Relaxed surfaces of ScZr3Sb2 (P4/nmm)

Miller indices refer to the conventional cell with roughly a = 4.1 Å, c = 16.0 Å. A slab's termination, or an adsorbate's site, needn't be the most stable one. Unless it was free, the lattice is the bulk crystal's, which may come from another functional.

A (001) slab with Sb2Sc3Zr beyond the crystal's formula (Sb4Sc4Zr4), relaxed in r2SCAN:
12
Lattice="4.1497 0 0 0 4.1497 0 0 0 28.5905" pbc="T T F"
Sc 1.037 1.037 7.738
Sb 3.112 3.112 8.006
Zr 3.112 1.037 10.298
Zr 1.037 3.112 10.298
Sb 3.112 3.112 12.565
Sc 1.037 1.037 13.089
Sc 3.112 3.112 15.501
Sb 1.037 1.037 16.026
Zr 3.112 1.037 18.292
Zr 1.037 3.112 18.292
Sb 1.037 1.037 20.585
Sc 3.112 3.112 20.853

A (001) slab with Sb2Sc3Zr beyond the crystal's formula (Sb8Sc6Zr10), relaxed in r2SCAN:
24
Lattice="5.8685 0 0 0 5.8685 0 0 0 28.5905" pbc="T T F"
Sc 4.401 2.934 7.762
Zr 1.467 0 7.901
Sb 4.401 0 8.01
Sb 1.467 2.934 8.01
Zr 0.003 1.464 10.292
Zr 2.931 1.464 10.292
Zr 0.003 4.404 10.292
Zr 2.931 4.404 10.292
Sb 4.401 0 12.573
Sb 1.467 2.934 12.568
Sc 1.467 0 13.097
Sc 4.401 2.934 13.072
Sc 4.401 0 15.518
Sc 1.467 2.934 15.494
Sb 1.467 0 16.022
Sb 4.401 2.934 16.017
Zr 0.003 1.47 18.298
Zr 2.931 1.47 18.298
Zr 0.003 4.399 18.298
Zr 2.931 4.399 18.298
Sb 1.467 0 20.581
Sb 4.401 2.934 20.58
Zr 1.467 2.934 20.69
Sc 4.401 0 20.828
